Relaxed structures from a DFT study of self-trapped holes (a peroxide at charge +2) in amorphous In-Ga oxide (In:Ga = 1:1)

They can include metastable forms and reference structures, such as a clean host or a free molecule. Learned potentials proposed many of the starting structures, and made any amorphous part.

A periodic cell (Ga36In36O108, charge +1, net moment 1 μB), relaxed in r2SCAN:
180
Lattice="13.1439 0 0 0 13.1439 0 0 0 13.1439" pbc="T T T"
Ga 0.585 6.116 0.008
O 3.649 12.882 0.006
O 6.094 8.094 0.069
O 13.097 4.387 0.292
Ga 13.093 10.384 0.258
In 2.999 10.803 0.392
O 12.028 12.017 0.376
Ga 5.795 3.722 0.515
In 7.357 6.535 0.497
Ga 7.815 0.52 0.568
O 12.623 1.362 0.569
O 9.812 3.952 0.695
In 7.815 10.189 0.73
O 11.47 6.764 0.787
O 3.524 7.738 1.105
O 8.679 8.121 1.079
In 10.672 8.769 1.146
O 7.258 4.602 1.273
In 0.87 2.776 1.36
O 1.295 11.236 1.383
In 11.484 4.746 1.523
O 9.813 10.782 1.497
In 3.661 1.126 1.592
O 4.842 2.859 1.746
O 0.843 6.787 1.703
Ga 12.087 0.1 1.786
O 7.553 1.94 1.769
O 12.61 9.392 1.822
O 7.64 12.245 1.76
Ga 8.537 3.485 1.962
In 5.285 8.564 1.965
O 4.25 10.508 2.115
O 1.859 1.263 2.524
O 6.624 6.944 2.541
O 10.432 0.635 2.559
O 5.244 0.403 2.748
O 6.961 9.726 2.656
O 12.267 3.045 2.825
O 1.732 4.103 2.805
In 2.569 6.963 2.843
In 12.555 7.557 3.047
In 5.955 11.655 2.991
Ga 6.023 2.096 3.145
O 4.091 5.448 3.113
In 0.519 10.656 3.238
In 9.272 12.088 3.154
In 8.368 8.049 3.251
O 10.517 8.309 3.306
O 12.809 12.595 3.34
O 9.599 3.562 3.54
Ga 5.911 5.539 3.472
O 11.605 5.61 3.519
O 1.966 9.085 3.5
Ga 10.856 2.125 3.592
Ga 3.299 3.886 3.734
O 6.72 3.916 3.719
O 4.31 8.244 3.848
Ga 3.507 10.11 3.849
O 4.367 2.493 4.202
In 1.326 0.34 4.307
In 0.287 4.56 4.252
O 8.63 6.274 4.421
O 0.908 6.637 4.362
O 2.403 11.638 4.389
Ga 10.059 5.18 4.496
O 7.488 11.983 4.614
O 7.228 1.722 4.712
O 12.693 9.303 4.663
O 5.036 10.779 4.77
O 10.454 11.562 4.839
O 8.556 9.059 5.082
In 10.643 9.474 5.132
O 10.767 1.414 5.304
O 5.818 6.035 5.255
O 2.524 4.264 5.431
In 1.332 8.476 5.446
Ga 6.929 3.438 5.505
Ga 4.728 7.514 5.495
Ga 6.809 0.247 5.655
O 2.301 1.376 5.75
O 12.949 3.158 5.657
In 6.948 10.211 5.785
Ga 11.324 12.85 5.856
Ga 4.118 1.869 5.963
O 4.998 0.226 6.077
O 3.015 7.264 6.069
O 0.014 12.872 6.07
O 10.639 4.91 6.21
In 7.598 6.678 6.233
In 3.65 11.739 6.328
O 6.067 8.332 6.434
O 2.749 9.868 6.451
O 5.565 2.94 6.585
O 7.814 4.534 6.707
Ga 2.715 5.592 6.698
In 11.189 2.917 6.767
In 1.45 2.946 6.932
O 10.972 9.059 7.219
O 7.563 13.052 7.327
O 0.865 8.203 7.427
O 1.223 4.985 7.593
O 5.367 11.107 7.558
O 10.692 12.818 7.647
Ga 0.75 0.032 7.735
O 9.288 2.34 7.697
O 7.78 9.762 7.716
O 3.383 2.354 7.834
O 4.19 5.548 7.763
O 8.908 7.148 7.759
Ga 2.564 8.881 7.997
O 2.581 12.792 7.968
Ga 9.132 0.535 8.117
In 10.607 5.751 8.168
O 0.285 1.781 8.299
Ga 8.265 3.747 8.34
Ga 12.46 8.529 8.262
Ga 9.408 9.054 8.296
In 4.877 3.712 8.38
In 5.911 9.249 8.483
Ga 6.197 12.485 8.48
O 11.609 3.862 8.583
O 4.173 8.241 8.632
O 12.257 6.747 8.995
O 0.126 12.031 8.999
Ga 3.534 0.878 9.111
O 5.447 0.853 9.24
Ga 0.728 5.715 9.214
O 9.454 10.712 9.303
O 6.752 3.4 9.355
Ga 4.093 6.523 9.446
In 11.35 11.459 9.375
O 9.12 4.98 9.453
O 6.119 6.345 9.523
O 2.024 9.697 9.507
O 2.155 6.804 9.59
Ga 12.658 2.839 9.692
O 12.214 9.51 9.754
O 8.694 0.482 9.895
In 8.055 6.955 9.936
O 9.737 8.113 9.972
O 6.557 11.586 10.047
O 4.091 4.675 10.246
O 0.689 4.168 10.299
In 1.653 11.482 10.341
O 6.856 8.972 10.434
O 2.858 1.982 10.473
Ga 8.045 10.581 10.486
O 3.459 12.641 10.538
In 6.994 1.697 10.702
O 11.734 1.862 10.974
In 6.082 4.859 11.007
In 2.08 8.389 11.11
Ga 9.922 1.062 11.225
In 11.555 8.008 11.155
O 11.116 12.532 11.192
O 4.102 7.526 11.321
O 8.893 2.619 11.355
In 2.5 3.828 11.402
O 1.013 13.075 11.601
In 9.599 4.482 11.746
In 5.212 12.112 11.681
O 7.905 5.804 11.754
O 10.951 6.041 11.767
O 0.361 7.37 11.806
Ga 5.434 9.063 11.808
O 3.889 10.133 11.76
Ga 2.615 0.798 11.893
O 5.973 3.047 11.986
Ga 12.502 0.455 12.085
O 1.282 10.171 12.111
O 8.855 10.647 12.102
O 6.611 0.417 12.319
O 11.446 9.671 12.529
O 2.353 5.517 12.639
O 6.128 10.621 12.789
Ga 10.32 11.574 12.775
O 9.479 0.249 12.912
Ga 3.859 6.538 12.906
O 5.296 5.427 12.994
O 2.445 2.326 13.057

A periodic cell (Ga36In36O108, charge +1, net moment 1 μB), relaxed in HSE06:
180
Lattice="13.1439 0 0 0 13.1439 0 0 0 13.1439" pbc="T T T"
Ga 0.603 6.106 0.013
O 3.652 12.899 0.011
O 6.056 8.081 0.065
O 13.104 4.388 0.317
Ga 13.096 10.357 0.256
In 3.006 10.825 0.397
O 12.033 11.996 0.379
Ga 5.806 3.734 0.511
In 7.343 6.553 0.496
Ga 7.813 0.523 0.572
O 12.635 1.337 0.575
O 9.817 3.953 0.704
In 7.836 10.205 0.741
O 11.416 6.75 0.791
O 3.534 7.722 1.124
O 8.664 8.132 1.087
In 10.667 8.757 1.148
O 7.266 4.618 1.264
In 0.866 2.761 1.366
O 1.3 11.194 1.379
In 11.486 4.75 1.524
O 9.817 10.781 1.506
In 3.666 1.131 1.596
O 4.857 2.847 1.723
O 0.844 6.789 1.702
Ga 12.104 0.075 1.791
O 7.562 1.948 1.769
O 12.606 9.376 1.824
O 7.656 12.255 1.774
Ga 8.534 3.495 1.962
In 5.286 8.57 1.967
O 4.257 10.513 2.115
O 1.867 1.244 2.517
O 6.623 6.949 2.544
O 10.46 0.615 2.579
O 6.953 9.734 2.638
O 5.252 0.398 2.733
O 12.258 3.047 2.819
O 1.72 4.072 2.822
In 2.563 6.977 2.843
In 12.55 7.546 3.04
In 5.964 11.658 2.998
Ga 6.018 2.096 3.137
O 4.071 5.453 3.124
In 0.522 10.626 3.229
In 9.282 12.084 3.161
In 8.369 8.056 3.25
O 10.523 8.301 3.302
O 12.85 12.567 3.329
O 9.598 3.569 3.537
Ga 5.89 5.552 3.473
O 11.604 5.604 3.522
O 1.979 9.089 3.52
Ga 10.855 2.128 3.589
Ga 3.289 3.889 3.746
O 6.698 3.928 3.716
O 4.318 8.256 3.847
Ga 3.522 10.117 3.852
O 4.358 2.489 4.184
In 0.282 4.565 4.242
In 1.351 0.313 4.301
O 0.906 6.64 4.349
O 8.638 6.302 4.44
O 2.43 11.636 4.408
Ga 10.054 5.189 4.495
O 7.491 11.995 4.62
O 7.196 1.73 4.716
O 12.702 9.292 4.659
O 5.059 10.777 4.773
O 10.471 11.569 4.834
O 8.577 9.121 5.03
In 10.658 9.481 5.116
O 10.789 1.427 5.306
O 5.809 6.046 5.252
O 2.536 4.258 5.441
In 1.339 8.466 5.449
Ga 6.888 3.44 5.498
Ga 4.728 7.532 5.494
Ga 6.796 0.249 5.658
O 2.284 1.398 5.726
O 12.936 3.214 5.675
In 6.969 10.21 5.773
Ga 4.102 1.866 5.95
Ga 11.326 12.857 5.867
O 4.984 0.225 6.066
O 3.019 7.25 6.056
O 0.013 12.875 6.08
O 10.599 4.917 6.218
In 7.583 6.645 6.239
In 3.665 11.726 6.341
O 6.086 8.334 6.42
O 2.77 9.859 6.454
O 5.523 2.955 6.575
O 7.781 4.52 6.704
Ga 2.735 5.583 6.699
In 11.172 2.94 6.754
In 1.44 2.942 6.923
O 10.956 9.033 7.2
O 7.554 13.072 7.33
O 0.865 8.24 7.426
O 1.25 4.971 7.595
O 5.368 11.113 7.582
Ga 0.747 0.021 7.746
O 9.284 2.348 7.69
O 7.782 9.768 7.702
O 10.679 12.81 7.651
O 3.372 2.344 7.835
O 4.195 5.538 7.778
O 8.878 7.139 7.758
Ga 2.567 8.894 8.005
O 2.581 12.795 7.957
Ga 9.13 0.547 8.112
In 10.589 5.743 8.174
Ga 12.441 8.51 8.242
O 0.3 1.776 8.301
Ga 8.249 3.743 8.335
Ga 9.401 9.045 8.29
In 4.856 3.696 8.385
In 5.916 9.248 8.463
Ga 6.205 12.489 8.495
O 11.602 3.851 8.575
O 4.181 8.236 8.613
O 12.256 6.726 8.952
O 0.127 12.024 9.02
Ga 3.532 0.874 9.115
O 5.444 0.851 9.248
Ga 0.728 5.701 9.198
O 6.736 3.395 9.347
O 9.462 10.685 9.318
O 9.104 4.978 9.443
Ga 4.088 6.527 9.445
In 11.349 11.449 9.388
O 2.057 9.7 9.528
O 6.112 6.357 9.557
O 2.146 6.801 9.58
Ga 12.656 2.832 9.679
O 12.199 9.489 9.736
O 8.705 0.512 9.892
In 8.053 6.944 9.931
O 9.74 8.079 9.954
O 6.584 11.615 10.065
O 0.686 4.162 10.29
O 4.086 4.677 10.251
O 6.845 8.986 10.416
In 1.664 11.478 10.357
O 2.87 1.986 10.482
Ga 8.046 10.579 10.503
O 3.456 12.646 10.543
In 7.002 1.703 10.706
O 11.745 1.847 10.968
In 6.073 4.861 11.004
In 2.038 8.364 11.096
Ga 9.93 1.072 11.225
In 11.544 8.012 11.157
O 11.12 12.529 11.198
O 4.062 7.565 11.328
O 8.907 2.63 11.352
In 2.492 3.829 11.398
O 1.021 13.066 11.612
In 5.221 12.113 11.688
In 9.568 4.49 11.78
O 7.898 5.815 11.759
O 10.926 6.049 11.779
O 0.34 7.349 11.805
Ga 5.441 9.083 11.809
O 3.933 10.198 11.791
Ga 2.616 0.803 11.896
O 6.017 3.065 11.987
Ga 12.51 0.449 12.083
O 1.293 10.148 12.111
O 8.884 10.633 12.107
O 6.609 0.428 12.322
O 11.457 9.64 12.539
O 2.359 5.526 12.621
O 6.19 10.622 12.76
Ga 10.32 11.588 12.785
O 9.474 0.251 12.906
Ga 3.864 6.553 12.901
O 5.289 5.425 12.982
O 2.427 2.335 13.05

A periodic cell (Ga36In36O108, charge +1, net moment 1 μB), relaxed in HSE06:
180
Lattice="13.1439 0 0 0 13.1439 0 0 0 13.1439" pbc="T T T"
Ga 0.652 6.078 0.036
O 3.677 12.9 0.022
O 5.99 8.022 0.058
O 13.049 4.406 0.316
Ga 13.114 10.342 0.279
In 3.04 10.828 0.429
O 12.056 11.993 0.372
Ga 5.846 3.734 0.493
In 7.345 6.578 0.506
Ga 7.817 0.524 0.567
O 12.658 1.317 0.585
O 9.839 4.038 0.583
In 7.831 10.231 0.752
O 11.405 6.795 1.077
O 3.558 7.726 1.138
O 8.641 8.169 1.088
In 10.646 8.777 1.202
O 7.281 4.649 1.263
In 0.859 2.769 1.355
O 1.319 11.191 1.384
O 9.827 10.81 1.509
In 3.675 1.129 1.607
In 11.475 4.767 1.607
O 7.601 1.976 1.731
O 4.884 2.834 1.681
O 0.92 6.812 1.677
Ga 12.116 0.066 1.803
O 12.602 9.393 1.833
O 7.666 12.272 1.78
Ga 8.57 3.528 1.887
In 5.304 8.597 1.971
O 4.263 10.524 2.16
O 1.869 1.243 2.51
O 10.466 0.619 2.559
O 6.639 6.964 2.555
O 5.283 0.407 2.718
O 6.975 9.747 2.675
O 12.263 3.046 2.799
O 1.71 4.069 2.809
In 2.589 6.997 2.861
In 12.514 7.476 2.947
In 5.973 11.667 3.012
Ga 6.036 2.107 3.12
O 4.079 5.455 3.124
In 0.532 10.608 3.238
In 9.282 12.108 3.174
In 8.369 8.058 3.29
O 10.498 8.35 3.344
O 12.856 12.553 3.337
O 9.627 3.611 3.454
Ga 5.896 5.572 3.48
O 2.004 9.092 3.523
Ga 10.853 2.14 3.561
O 11.622 5.564 3.646
Ga 3.289 3.887 3.719
O 6.679 3.932 3.692
O 4.357 8.266 3.867
Ga 3.541 10.105 3.898
O 4.35 2.477 4.144
In 1.366 0.297 4.29
In 0.318 4.559 4.289
O 0.896 6.644 4.312
O 2.462 11.642 4.421
O 8.652 6.308 4.491
Ga 10.06 5.187 4.584
O 7.507 12.007 4.627
O 7.19 1.745 4.72
O 12.712 9.329 4.676
O 5.088 10.783 4.803
O 10.464 11.594 4.848
O 8.57 9.088 5.106
In 10.671 9.507 5.116
O 10.794 1.441 5.266
O 5.844 6.053 5.258
O 2.51 4.238 5.409
In 1.325 8.441 5.422
Ga 6.842 3.467 5.472
Ga 4.739 7.511 5.511
Ga 6.819 0.26 5.676
O 2.3 1.382 5.712
O 12.919 3.204 5.71
In 6.956 10.2 5.769
Ga 11.349 12.888 5.848
Ga 4.109 1.846 5.916
O 5.003 0.217 6.049
O 3.011 7.207 5.998
O 0.033 12.869 6.08
O 10.516 4.896 6.331
In 7.629 6.669 6.301
O 2.816 9.838 6.418
In 3.676 11.73 6.352
O 5.481 2.973 6.548
O 6.091 8.308 6.46
O 7.712 4.541 6.685
Ga 2.74 5.554 6.674
In 11.127 2.933 6.756
In 1.44 2.889 6.924
O 10.931 9.101 7.201
O 0.869 8.299 7.4
O 7.569 13.034 7.353
O 9.197 2.318 7.562
O 1.288 4.904 7.592
O 10.757 12.934 7.646
O 7.709 9.827 7.722
O 5.303 11.09 7.659
O 3.372 2.291 7.837
O 4.182 5.524 7.773
Ga 0.755 13.113 7.758
O 8.92 7.171 7.891
Ga 2.551 8.928 7.988
O 2.588 12.755 7.961
Ga 9.146 0.539 8.099
Ga 12.415 8.466 8.184
Ga 9.357 9.179 8.24
O 0.367 1.72 8.344
Ga 8.153 3.673 8.252
In 4.807 3.679 8.379
In 10.581 5.634 8.426
In 5.854 9.205 8.474
Ga 6.268 12.379 8.537
O 11.544 3.717 8.645
O 4.12 8.188 8.583
O 12.332 6.67 8.734
O 0.166 11.955 9.034
Ga 3.548 0.829 9.109
O 9.438 10.974 9.144
O 5.46 0.762 9.227
Ga 0.729 5.651 9.168
O 6.673 3.306 9.32
O 8.927 4.843 9.433
In 11.384 11.438 9.355
O 6.108 6.361 9.547
Ga 4.067 6.505 9.451
O 2.014 9.653 9.542
O 2.124 6.733 9.618
Ga 12.69 2.754 9.695
O 12.095 9.403 9.704
O 8.753 0.823 9.899
In 8.054 6.999 9.936
O 9.275 8.641 10.092
O 6.749 11.638 10.136
O 0.691 4.117 10.284
O 4.109 4.658 10.256
O 6.655 9.013 10.432
Ga 8.172 10.38 10.446
In 1.728 11.435 10.394
O 2.986 1.974 10.504
O 3.495 12.621 10.545
In 6.862 1.608 10.652
O 10.648 6.232 10.814
O 11.799 1.774 10.998
In 6.121 4.853 10.965
In 1.969 8.296 11.099
Ga 10.033 0.987 11.246
In 11.501 8.053 11.189
O 11.139 12.477 11.204
O 4.008 7.565 11.338
In 2.506 3.819 11.39
O 9.094 2.703 11.499
O 1.073 13.043 11.609
In 9.674 4.725 11.71
In 5.272 12.042 11.689
O 7.907 5.88 11.763
O 0.261 7.293 11.827
Ga 5.364 9.059 11.828
O 3.896 10.228 11.784
Ga 2.665 0.792 11.902
O 6.233 3.085 11.989
Ga 12.566 0.381 12.121
O 1.265 10.094 12.115
O 8.838 10.696 12.117
O 6.594 0.419 12.334
O 2.379 5.513 12.618
O 11.419 9.649 12.559
Ga 10.332 11.544 12.794
O 9.486 0.27 12.902
O 5.284 5.38 12.935
Ga 3.89 6.551 12.918
O 6.08 10.577 12.917
O 2.414 2.338 13.038
